Relaxed point defects in InLiSeS15Mg14 (Cm)

Each is one defect in a periodic cell, named by the atoms that it adds and removes. Nearby atoms may have rearranged, and its site needn't be the most stable one. Unless it was free, the lattice is the bulk crystal's, which may come from another functional.

In in place of one Mg atom (In5Li4Mg55S60Se4, charge +1), loosely relaxed in r2SCAN:
128
Lattice="8.0376 -8.0418 0.0047 8.0376 8.0418 0.0047 0.0135 0 22.6665" pbc="T T T"
Se 6.121 -4.016 1.435
S 10.043 -4.004 1.448
Se 2.091 -0.045 1.394
Se 10.132 -0.003 1.434
Se 6.114 4.025 1.442
S 6.011 -0.002 1.453
S 14.052 0 1.461
S 10.036 4.018 1.454
In 10.06 -6.007 2.887
Mg 6.039 -1.953 2.924
Mg 14.073 -1.953 2.935
Mg 6.081 1.948 2.899
Mg 14.035 1.964 2.903
Mg 10.057 2.063 2.929
Mg 10.054 -2.027 2.959
Mg 10.057 5.927 2.962
S 8.045 -6.022 4.336
S 4.03 -1.997 4.332
S 8.044 -2.019 4.337
S 12.066 -1.997 4.34
S 4.035 2.001 4.335
S 8.047 2.023 4.339
S 12.068 2.002 4.341
S 8.045 6.023 4.335
Mg 4.038 -4.022 5.748
Mg 8.042 -3.982 5.788
Mg 12.073 -3.98 5.776
Mg 4.017 -0.037 5.791
Mg 8.059 0.005 5.751
Mg 12.053 0.007 5.772
Mg 8.038 4.019 5.77
Mg 8.058 8.004 5.776
S 10.061 -4.023 7.148
S 6.041 0.005 7.141
S 14.079 0.006 7.145
S 10.06 4.024 7.143
S 6.035 -4.024 7.154
S 2.013 0.005 7.16
S 10.05 0 7.161
S 6.031 4.019 7.157
Mg 6.035 -6.034 8.577
Mg 10.054 -6.025 8.586
Mg 6.036 -2.006 8.571
Mg 10.054 -2.009 8.579
Mg 14.073 -2.004 8.578
Mg 6.035 2.007 8.578
Mg 10.054 2.016 8.572
Mg 10.054 6.023 8.579
S 8.043 -6.03 9.969
S 4.026 -2.01 9.961
S 8.042 -2.011 9.965
S 12.063 -2.009 9.967
S 4.025 2.01 9.966
S 8.044 2.012 9.965
S 12.062 2.011 9.967
S 8.043 6.032 9.965
Mg 8.04 -4.019 11.383
Mg 12.061 -4.019 11.384
Mg 4.022 -0.001 11.38
Mg 8.042 0.001 11.38
Mg 12.06 0.002 11.382
Mg 16.079 -0.001 11.387
Mg 8.041 4.021 11.38
Mg 12.061 4.021 11.382
S 6.031 -4.02 12.778
S 10.05 -4.02 12.78
S 2.012 -0.001 12.775
S 6.031 0 12.777
S 10.051 0.001 12.779
S 14.068 0 12.782
S 6.032 4.021 12.778
S 10.049 4.021 12.778
Mg 10.049 -6.032 14.185
Mg 6.03 -2.01 14.183
Mg 10.049 -2.009 14.185
Mg 14.067 -2.011 14.188
Mg 6.03 2.011 14.183
Mg 10.049 2.011 14.185
Mg 14.067 2.011 14.188
Mg 10.048 6.031 14.185
S 8.038 -6.034 15.59
S 4.019 -2.015 15.586
S 8.039 -2.005 15.589
S 12.057 -2.013 15.593
S 4.019 2.014 15.588
S 8.038 2.005 15.591
S 12.057 2.016 15.593
S 8.038 6.035 15.591
Mg 8.039 -4.018 16.977
Mg 12.051 -4.021 16.995
Mg 4.023 -0.002 16.974
Mg 8.034 -0.001 16.998
Mg 12.059 0.002 16.981
Mg 16.072 0.001 16.998
Mg 8.042 4.019 16.978
Mg 12.05 4.022 16.999
S 6.036 -4.015 18.394
S 10.034 -4.019 18.409
S 2.019 -0.002 18.391
S 6.015 -0.004 18.409
S 10.057 0.004 18.398
S 14.055 0.004 18.412
S 6.036 4.017 18.392
S 10.034 4.02 18.413
Mg 10.043 -6.04 19.782
Mg 6.024 -2.018 19.799
Mg 10.037 -1.999 19.79
Mg 14.06 -2.019 19.782
Mg 6.033 2.014 19.787
Mg 10.044 2.003 19.801
Mg 14.054 2.027 19.79
Mg 10.049 6.038 19.793
S 8.035 -6.007 21.205
S 4.011 -1.993 21.214
S 8.036 -2.026 21.212
S 12.052 -1.985 21.207
S 4.011 1.99 21.202
S 8.031 2.029 21.212
S 12.056 1.993 21.215
S 8.029 6.006 21.205
Li 8.118 -4.018 22.574
Li 4.181 0.003 22.561
In 8.027 0.003 22.631
Li 12.162 0.005 22.598
In 16 0 22.588
In 4.065 4.023 22.588
Li 8.154 4.015 22.597
In 12.048 4.017 22.634

In in place of one Mg atom (In5Li4Mg55S60Se4, charge -1), loosely relaxed in r2SCAN:
128
Lattice="8.0376 -8.0418 0.0047 8.0376 8.0418 0.0047 0.0135 0 22.6665" pbc="T T T"
Li 4.032 0.082 0.015
In 8.076 -7.963 0.076
S 9.997 -3.754 1.012
Se 6.122 -4.069 1.431
S 6.022 -0.043 1.413
S 14.02 -0.043 1.415
Se 6.101 3.989 1.403
Se 10.133 0.025 1.454
S 10.03 4.126 1.455
Se 2.058 0.294 1.639
Mg 10.055 -2.172 2.888
Mg 6.033 -1.979 2.917
Mg 14.082 -1.983 2.907
Mg 2.023 -1.93 2.929
Mg 6.102 1.9 2.891
Mg 13.937 1.881 2.918
Mg 10.024 2.126 2.891
In 9.989 -5.292 3.365
S 4.032 -2.061 4.338
S 8.024 -2.028 4.321
S 12.083 -2.024 4.312
S 8.076 2.003 4.334
S 11.961 1.974 4.349
S 8.041 5.961 4.331
S 7.641 -6.198 4.539
S 4.325 1.834 4.478
Mg 8.03 -4.086 5.694
Mg 8.043 -0.025 5.72
Mg 12.046 -0.041 5.741
Mg 4.014 3.947 5.667
Mg 12.068 3.974 5.747
Mg 4.075 -0.117 5.817
Mg 8.019 3.978 5.757
Mg 7.972 7.908 5.814
S 10.049 -4.065 7.143
S 6.023 -4.036 7.18
S 2.004 -0.059 7.16
S 6.086 -0.07 7.221
S 14.004 -0.085 7.237
S 10.039 -0.042 7.163
S 6.012 3.996 7.169
S 10.045 3.989 7.164
Mg 10.046 -2.062 8.544
Mg 2.011 1.975 8.53
Mg 6.031 1.979 8.545
Mg 14.064 1.976 8.545
Mg 6.048 -2.064 8.601
Mg 10.049 1.972 8.55
Mg 6.003 5.963 8.603
Mg 10.047 5.988 8.574
S 8.041 -6.058 9.96
S 4.017 -2.033 9.988
S 8.06 -2.043 9.997
S 12.03 -2.048 10.002
S 4.017 1.984 9.961
S 8.042 1.99 9.972
S 12.054 1.989 9.974
S 8.038 6.003 9.988
Mg 8.051 -4.057 11.371
Mg 4.024 -0.014 11.368
Mg 8.048 -0.019 11.37
Mg 12.057 -0.02 11.369
Mg 4.014 3.984 11.374
Mg 8.046 3.993 11.375
Mg 12.06 3.993 11.374
Mg 8.042 8.025 11.367
S 6.036 -4.034 12.775
S 10.05 -4.036 12.79
S 2.014 0 12.778
S 6.035 -0.006 12.779
S 10.054 -0.008 12.788
S 14.069 -0.006 12.782
S 6.032 4.009 12.777
S 10.054 4.009 12.783
Mg 6.041 -2.02 14.176
Mg 10.059 -2.021 14.186
Mg 2.021 2.007 14.187
Mg 6.04 2.005 14.184
Mg 10.059 2.003 14.185
Mg 14.075 2.005 14.187
Mg 6.036 6.023 14.177
Mg 10.058 6.026 14.173
S 8.048 -6.017 15.585
S 4.028 -2.011 15.574
S 8.047 -2.005 15.585
S 12.069 -2.014 15.59
S 4.031 2.034 15.585
S 8.051 2.014 15.583
S 12.066 2.025 15.588
S 8.051 6.042 15.575
Mg 4.022 -4.011 17.002
Mg 8.047 -4.009 17.001
Mg 0.026 0.015 16.98
Mg 4.029 0.013 16.965
Mg 8.052 0.005 16.997
Mg 12.075 0.006 16.983
Mg 4.043 4.035 17.022
Mg 8.068 4.031 16.979
S 6.035 -3.994 18.395
S 10.051 -4.008 18.401
S 2.038 0.01 18.372
S 6.023 0.03 18.362
S 10.072 0.029 18.375
S 14.087 0.036 18.364
S 6.082 4.049 18.39
S 10.051 4.051 18.411
Mg 6.024 -6.015 19.8
Mg 2.03 -1.971 19.824
Mg 5.991 -1.964 19.787
Mg 10.076 -1.98 19.8
Mg 2.026 2.014 19.804
Mg 6.064 2.028 19.793
Mg 10.052 2.023 19.809
Mg 6.131 6.082 19.782
S 8.017 -1.954 21.109
S 12.141 -1.912 21.088
S 8.035 -6.029 21.163
S 4.019 -1.937 21.236
S 4.054 2.001 21.154
S 8.055 2.044 21.206
S 12.055 2.039 21.203
S 8.092 6.091 21.248
Li 8.05 -3.979 22.432
In 12.097 -3.951 22.517
In 8.052 -0.004 22.643
Li 12.145 0.007 22.572
Li 8.154 4.058 22.594
In 4.009 -3.982 22.659

Mg in place of one Li atom (In8Li7Mg113S120Se8, charge +1), relaxed in r2SCAN:
256
Lattice="0 -16.0835 0 16.0753 -8.0418 0.0095 0.0135 0 22.6665" pbc="T T T"
In 3.997 -12.008 0.024
In 3.997 -4.075 0.025
Se 14.158 -20.105 1.44
S 6.026 -16.084 1.444
Se 6.136 -12.067 1.44
Se 14.158 -12.063 1.441
Se 2.106 -8.042 1.426
S 6.005 -8.042 1.449
Se 10.138 -8.042 1.442
Se 6.136 -4.018 1.44
S 10.03 -20.106 1.455
Se 2.042 -16.084 1.462
Se 10.145 -16.084 1.454
S 14.048 -16.083 1.46
S 1.982 -12.062 1.455
S 10.03 -12.062 1.455
S 14.041 -8.042 1.465
S 1.982 -4.021 1.456
Mg 14.065 -22.159 2.938
Mg 10.064 -18.165 2.938
Mg 14.076 -18.038 2.932
Mg 14.075 -14.13 2.933
Mg 10.064 -14.002 2.937
Mg 2.013 -10.093 2.935
Mg 10.055 -10.108 2.931
Mg 6.042 -9.985 2.937
Mg 14.065 -10.008 2.938
Mg 6.042 -6.1 2.938
Mg 2.013 -5.991 2.935
Mg 10.055 -5.976 2.931
Mg 6.038 -18.065 2.96
Mg 6.038 -14.104 2.96
Mg 2.014 -13.98 2.964
Mg 2.014 -2.103 2.965
S 4.027 -18.083 4.339
S 8.047 -18.098 4.335
S 12.068 -18.085 4.338
S 0.005 -14.067 4.334
S 4.027 -14.085 4.339
S 8.047 -14.07 4.335
S 12.068 -14.082 4.339
S 0.007 -10.061 4.332
S 8.047 -10.062 4.336
S 4.028 -10.046 4.33
S 12.062 -10.044 4.339
S 0.007 -6.022 4.332
S 4.028 -6.038 4.331
S 8.047 -6.022 4.336
S 12.062 -6.04 4.34
S 0.004 -2.016 4.334
Mg 12.075 -20.104 5.746
Mg 0.013 -16.084 5.749
Mg 12.075 -12.063 5.746
Mg 0.019 -8.042 5.741
Mg 8.057 -8.042 5.744
Mg 16.07 -20.1 5.768
Mg 4.017 -16.084 5.774
Mg 8.061 -16.083 5.753
Mg 12.058 -16.084 5.761
Mg 4.039 -12.054 5.751
Mg 8.038 -12.06 5.761
Mg 16.07 -12.067 5.768
Mg 4.017 -8.042 5.756
Mg 12.052 -8.042 5.761
Mg 4.039 -4.03 5.751
Mg 8.038 -4.024 5.761
S 10.058 -20.102 7.143
S 6.041 -16.084 7.144
S 14.078 -16.083 7.147
S 2.02 -12.065 7.139
S 10.058 -12.065 7.143
S 6.039 -8.042 7.139
S 14.073 -8.042 7.149
S 2.02 -4.018 7.139
S 14.069 -20.105 7.164
S 2.011 -16.084 7.158
S 10.054 -16.084 7.162
S 6.034 -12.066 7.158
S 14.069 -12.062 7.164
S 2.015 -8.042 7.154
S 10.05 -8.042 7.16
S 6.034 -4.018 7.158
Mg 14.07 -22.119 8.568
Mg 6.036 -18.091 8.565
Mg 10.056 -18.099 8.565
Mg 14.072 -18.089 8.566
Mg 2.014 -14.068 8.563
Mg 6.037 -14.077 8.565
Mg 10.056 -14.068 8.565
Mg 14.072 -14.078 8.566
Mg 2.016 -10.056 8.557
Mg 10.054 -10.057 8.562
Mg 6.036 -10.047 8.559
Mg 14.07 -10.048 8.568
Mg 2.015 -6.028 8.557
Mg 6.036 -6.037 8.559
Mg 10.054 -6.027 8.562
Mg 2.014 -2.016 8.563
S 8.045 -18.094 9.964
S 12.063 -18.094 9.968
S 0.004 -14.073 9.959
S 4.025 -14.074 9.961
S 8.045 -14.073 9.964
S 12.063 -14.073 9.968
S 0.006 -10.053 9.957
S 4.025 -10.053 9.958
S 8.043 -10.053 9.962
S 12.06 -10.052 9.967
S 0.006 -6.031 9.957
S 4.025 -6.031 9.958
S 8.043 -6.03 9.962
S 12.06 -6.031 9.967
S 0.004 -2.011 9.959
S 4.025 -2.01 9.961
Mg 12.062 -20.104 11.373
Mg 16.078 -20.104 11.374
Mg 4.023 -16.084 11.367
Mg 8.046 -16.083 11.37
Mg 12.061 -16.083 11.374
Mg 16.078 -16.084 11.372
Mg 4.025 -12.062 11.366
Mg 8.045 -12.062 11.369
Mg 12.062 -12.062 11.373
Mg 16.077 -12.063 11.373
Mg 4.023 -8.042 11.363
Mg 8.047 -8.042 11.368
Mg 12.061 -8.042 11.373
Mg 16.079 -8.042 11.374
Mg 4.025 -4.022 11.366
Mg 8.045 -4.022 11.369
S 10.051 -20.104 12.777
S 14.071 -20.105 12.78
S 2.014 -16.084 12.769
S 6.032 -16.084 12.771
S 10.051 -16.084 12.778
S 14.07 -16.084 12.78
S 2.013 -12.063 12.768
S 6.034 -12.063 12.771
S 10.051 -12.063 12.778
S 14.071 -12.062 12.78
S 2.014 -8.042 12.766
S 6.033 -8.042 12.768
S 10.052 -8.042 12.777
S 14.071 -8.042 12.78
S 2.013 -4.021 12.768
S 6.034 -4.021 12.771
Mg 14.068 -22.114 14.182
Mg 6.034 -18.095 14.171
Mg 10.053 -18.094 14.179
Mg 14.068 -18.094 14.182
Mg 2.01 -14.073 14.168
Mg 6.034 -14.072 14.171
Mg 10.053 -14.073 14.18
Mg 14.068 -14.073 14.182
Mg 2.011 -10.051 14.168
Mg 6.034 -10.052 14.171
Mg 10.052 -10.052 14.179
Mg 14.068 -10.053 14.182
Mg 2.011 -6.033 14.168
Mg 6.033 -6.032 14.17
Mg 10.052 -6.032 14.179
Mg 2.01 -2.011 14.168
S 12.06 -22.11 15.591
S 16.08 -22.119 15.593
S 8.038 -18.09 15.587
S 12.059 -18.099 15.591
S 16.08 -18.088 15.591
S 4.021 -14.067 15.58
S 8.038 -14.078 15.587
S 12.059 -14.068 15.591
S 16.08 -14.079 15.591
S 4.022 -10.057 15.579
S 12.06 -10.057 15.592
S 8.039 -10.046 15.585
S 16.08 -10.048 15.593
S 4.021 -6.026 15.578
S 8.038 -6.038 15.585
S 4.021 -2.017 15.58
Mg 12.056 -20.105 17.001
Mg 16.077 -20.102 16.979
Mg 4.024 -16.084 16.957
Mg 8.047 -16.084 16.991
Mg 12.064 -16.083 16.981
Mg 16.07 -16.083 17.004
Mg 4.017 -12.059 16.985
Mg 8.048 -12.06 16.973
Mg 12.056 -12.063 17.001
Mg 16.077 -12.065 16.979
Mg 4.024 -8.042 16.969
Mg 8.04 -8.042 16.999
Mg 12.06 -8.042 16.981
Mg 16.064 -8.042 16.996
Mg 4.017 -4.024 16.985
Mg 8.047 -4.024 16.973
S 10.035 -20.11 18.408
S 14.082 -20.099 18.398
S 2.027 -16.083 18.387
S 6.013 -16.084 18.401
S 10.06 -16.084 18.398
S 14.054 -16.083 18.413
S 2.003 -12.064 18.405
S 6.037 -12.062 18.392
S 10.035 -12.058 18.408
S 14.081 -12.067 18.398
S 2.025 -8.041 18.389
S 6.015 -8.042 18.403
S 10.061 -8.042 18.398
S 14.056 -8.042 18.415
S 2.003 -4.019 18.405
S 6.037 -4.022 18.392
Mg 14.052 -22.1 19.797
Mg 6.058 -18.104 19.77
Mg 10.062 -18.093 19.794
Mg 14.064 -18.099 19.809
Mg 1.981 -14.08 19.771
Mg 6.058 -14.063 19.769
Mg 10.062 -14.075 19.794
Mg 14.064 -14.068 19.809
Mg 6.041 -10.055 19.797
Mg 14.051 -10.067 19.797
Mg 1.996 -10.039 19.795
Mg 10.049 -10.041 19.807
Mg 1.995 -6.044 19.796
Mg 6.041 -6.028 19.798
Mg 10.049 -6.042 19.807
Mg 1.982 -2.002 19.771
S 16.075 -22.095 21.208
S 8.037 -18.114 21.2
S 12.054 -18.082 21.213
S 16.073 -18.102 21.214
S 4.021 -14.076 21.21
S 8.037 -14.053 21.201
S 12.054 -14.085 21.214
S 16.073 -14.063 21.214
S 8.037 -10.06 21.209
S 16.075 -10.071 21.208
S 4.017 -10.048 21.194
S 12.057 -10.039 21.213
S 4.017 -6.035 21.194
S 8.037 -6.023 21.209
S 12.057 -6.043 21.213
S 4.021 -2.007 21.211
Li 8.163 -20.113 22.588
Mg 4.101 -16.083 22.612
In 8.088 -16.084 22.607
Li 12.176 -16.083 22.594
Li 0.102 -12.052 22.587
Li 8.163 -12.053 22.588
Li 4.132 -8.042 22.582
Li 12.157 -8.041 22.595
In 16.002 -8.041 22.616
Li 0.102 -4.03 22.587
In 12.048 -20.104 22.652
In 16.062 -16.083 22.659
In 12.048 -12.061 22.652
In 8.031 -8.042 22.655

Li in place of one Mg atom (In8Li9Mg111S120Se8, charge -1), relaxed in r2SCAN:
256
Lattice="0 -16.0835 0 16.0753 -8.0418 0.0095 0.0135 0 22.6665" pbc="T T T"
In 0.034 -16.079 0.036
In 3.945 -12.066 0.03
Se 14.165 -20.111 1.444
Se 10.147 -16.085 1.434
S 1.968 -12.077 1.445
Se 6.12 -12.066 1.42
Se 14.161 -12.064 1.447
Se 2.105 -8.045 1.449
Se 10.143 -8.044 1.436
Se 6.121 -4.018 1.436
S 10.021 -20.105 1.455
S 6.009 -16.079 1.452
S 14.049 -16.088 1.458
Se 2.12 -16.033 1.472
S 10.027 -12.063 1.453
S 6.008 -8.043 1.457
S 14.046 -8.042 1.452
S 1.99 -4.017 1.458
Mg 10.057 -18.15 2.925
Mg 6.027 -18.029 2.924
Mg 14.087 -18.047 2.931
Mg 5.995 -14.116 2.942
Mg 14.079 -14.135 2.929
Mg 10.053 -14.02 2.925
Mg 2.02 -10.163 2.901
Mg 10.056 -10.11 2.929
Mg 6.026 -10.017 2.918
Mg 14.086 -9.98 2.927
Mg 6.033 -6.085 2.923
Mg 2.018 -5.972 2.922
Mg 10.06 -5.976 2.926
Mg 2.019 -2.016 2.898
Mg 14.119 -22.186 2.954
Li 2.017 -13.987 2.958
S 4.028 -18.091 4.335
S 8.047 -18.1 4.332
S 12.066 -18.088 4.336
S 4.037 -14.084 4.337
S 8.052 -14.066 4.327
S 12.066 -14.083 4.336
S 0.011 -10.06 4.333
S 8.045 -10.061 4.333
S 4.028 -10.045 4.332
S 12.067 -10.046 4.336
S 0.009 -6.025 4.335
S 4.028 -6.04 4.336
S 8.046 -6.024 4.333
S 12.06 -6.041 4.332
S 0.01 -2.023 4.332
S 16.075 -22.11 4.35
Mg 12.086 -20.112 5.733
Mg 16.077 -20.142 5.727
Mg 0.026 -16.051 5.701
Mg 4.015 -16.05 5.716
Mg 8.048 -16.077 5.73
Mg 12.055 -16.087 5.747
Mg 4.034 -12.102 5.702
Mg 8.027 -12.069 5.742
Mg 12.076 -12.062 5.734
Mg 16.076 -12.056 5.747
Mg 0.021 -8.052 5.723
Mg 4.016 -8.053 5.738
Mg 8.057 -8.044 5.731
Mg 12.065 -8.038 5.747
Mg 4.038 -4.014 5.726
Mg 8.037 -4.018 5.744
S 10.06 -20.105 7.141
S 6.042 -16.091 7.144
S 14.075 -16.083 7.146
S 2.021 -12.059 7.139
S 10.057 -12.063 7.14
S 14.077 -8.05 7.149
S 6.041 -8.041 7.141
S 2.021 -4.025 7.14
S 14.069 -20.099 7.167
S 2.016 -16.09 7.155
S 10.05 -16.085 7.157
S 6.034 -12.058 7.159
S 14.069 -12.066 7.162
S 2.015 -8.04 7.155
S 10.053 -8.043 7.157
S 6.036 -4.023 7.157
Mg 14.078 -22.121 8.544
Mg 6.033 -18.088 8.548
Mg 2.017 -14.07 8.529
Mg 6.03 -14.078 8.539
Mg 10.05 -14.069 8.55
Mg 2.017 -10.065 8.54
Mg 6.033 -10.051 8.547
Mg 2.017 -6.028 8.547
Mg 6.036 -6.037 8.548
Mg 10.058 -6.027 8.55
Mg 2.017 -2.01 8.54
Mg 10.054 -18.099 8.551
Mg 14.075 -18.092 8.554
Mg 14.073 -14.079 8.554
Mg 10.054 -10.057 8.55
Mg 14.075 -10.047 8.553
S 8.045 -18.098 9.962
S 12.061 -18.091 9.964
S 0.008 -14.074 9.954
S 4.024 -14.074 9.957
S 8.041 -14.074 9.959
S 12.06 -14.074 9.962
S 8.044 -10.051 9.961
S 12.061 -10.056 9.964
S 0.007 -10.049 9.959
S 4.025 -10.049 9.961
S 0.005 -6.032 9.958
S 4.027 -6.032 9.961
S 8.046 -6.032 9.96
S 12.065 -6.032 9.962
S 0.007 -2.016 9.959
S 4.025 -2.015 9.962
Mg 12.064 -20.105 11.364
Mg 4.023 -16.083 11.358
Mg 8.042 -16.084 11.362
Mg 12.06 -16.083 11.367
Mg 0.006 -12.065 11.355
Mg 4.024 -12.065 11.358
Mg 8.04 -12.064 11.361
Mg 12.062 -12.064 11.367
Mg 0.007 -8.043 11.362
Mg 4.023 -8.043 11.364
Mg 8.044 -8.042 11.364
Mg 12.063 -8.042 11.363
Mg 0.006 -4.022 11.362
Mg 4.025 -4.022 11.365
Mg 8.043 -4.022 11.365
Mg 0.008 0 11.355
S 10.053 -20.106 12.773
S 14.071 -20.105 12.775
S 2.015 -16.085 12.769
S 6.032 -16.085 12.771
S 10.05 -16.084 12.774
S 14.069 -16.083 12.777
S 2.014 -12.063 12.769
S 6.033 -12.063 12.771
S 10.049 -12.064 12.772
S 14.07 -12.064 12.777
S 2.015 -8.041 12.773
S 6.034 -8.042 12.773
S 10.054 -8.042 12.772
S 14.071 -8.043 12.774
S 2.014 -4.023 12.773
S 6.035 -4.023 12.773
Mg 14.072 -22.116 14.183
Mg 6.03 -18.094 14.18
Mg 10.051 -18.095 14.181
Mg 14.072 -18.096 14.184
Mg 2.014 -14.074 14.178
Mg 6.031 -14.073 14.179
Mg 10.051 -14.074 14.181
Mg 14.072 -14.073 14.186
Mg 2.013 -10.054 14.179
Mg 6.03 -10.054 14.18
Mg 10.051 -10.053 14.179
Mg 14.072 -10.053 14.184
Mg 2.014 -6.032 14.182
Mg 6.03 -6.032 14.182
Mg 10.05 -6.032 14.181
Mg 2.014 -2.01 14.179
S 16.078 -22.121 15.592
S 8.041 -18.089 15.586
S 12.06 -18.1 15.587
S 16.078 -18.089 15.594
S 4.022 -14.068 15.585
S 8.042 -14.08 15.585
S 12.06 -14.067 15.588
S 16.078 -14.079 15.595
S 4.022 -10.058 15.587
S 12.059 -10.06 15.586
S 8.041 -10.046 15.585
S 16.079 -10.048 15.593
S 4.022 -6.027 15.589
S 8.04 -6.038 15.585
S 12.059 -6.027 15.586
S 4.023 -2.017 15.587
Mg 12.057 -20.106 17.012
Mg 16.083 -20.106 16.998
Mg 4.023 -16.083 16.991
Mg 8.035 -16.084 17.011
Mg 12.064 -16.084 16.988
Mg 16.076 -16.085 17.019
Mg 4.016 -12.064 17.014
Mg 8.042 -12.063 16.986
Mg 12.059 -12.062 17.014
Mg 16.083 -12.062 16.999
Mg 4.023 -8.043 16.991
Mg 8.034 -8.042 17.011
Mg 12.064 -8.043 16.988
Mg 16.076 -8.042 17.02
Mg 4.016 -4.02 17.013
Mg 8.042 -4.022 16.987
S 10.035 -20.105 18.408
S 14.078 -20.109 18.401
S 2.024 -16.084 18.395
S 6.019 -16.081 18.409
S 10.063 -16.085 18.394
S 14.053 -16.082 18.412
S 1.998 -12.064 18.408
S 6.046 -12.062 18.392
S 10.036 -12.064 18.408
S 14.08 -12.061 18.405
S 2.023 -8.042 18.396
S 6.018 -8.043 18.411
S 10.061 -8.042 18.395
S 14.052 -8.045 18.409
S 1.999 -4.022 18.41
S 6.044 -4.023 18.396
Mg 14.077 -22.115 19.828
Mg 6.027 -18.101 19.815
Mg 10.047 -18.087 19.817
Mg 14.068 -18.104 19.819
Mg 2.01 -14.082 19.829
Mg 6.018 -14.06 19.824
Mg 10.049 -14.083 19.816
Mg 14.073 -14.065 19.822
Mg 6.018 -10.066 19.822
Mg 14.08 -10.055 19.83
Mg 2.018 -10.047 19.822
Mg 10.048 -10.045 19.814
Mg 2.01 -6.04 19.818
Mg 6.023 -6.024 19.818
Mg 10.046 -6.039 19.816
Mg 2.002 -2 19.823
S 16.073 -22.116 21.216
S 4.021 -18.083 21.206
S 8.038 -18.101 21.208
S 12.055 -18.087 21.209
S 16.073 -18.102 21.211
S 4.02 -14.075 21.209
S 8.041 -14.065 21.205
S 12.059 -14.082 21.212
S 16.076 -14.067 21.222
S 8.039 -10.061 21.205
S 16.075 -10.055 21.222
S 4.021 -10.047 21.209
S 12.055 -10.044 21.209
S 4.017 -6.038 21.215
S 8.035 -6.024 21.21
S 12.052 -6.041 21.207
Li 8.147 -20.103 22.59
Li 4.091 -16.076 22.609
Li 12.174 -16.086 22.592
Li 0.136 -12.071 22.595
Li 8.142 -12.064 22.591
Li 4.124 -8.049 22.592
Li 12.18 -8.041 22.593
Li 0.117 -4.014 22.588
In 12.051 -20.108 22.665
In 8.023 -16.08 22.663
In 16.078 -16.093 22.669
In 12.052 -12.061 22.662
In 8.023 -8.046 22.659
In 4.002 -4.012 22.661
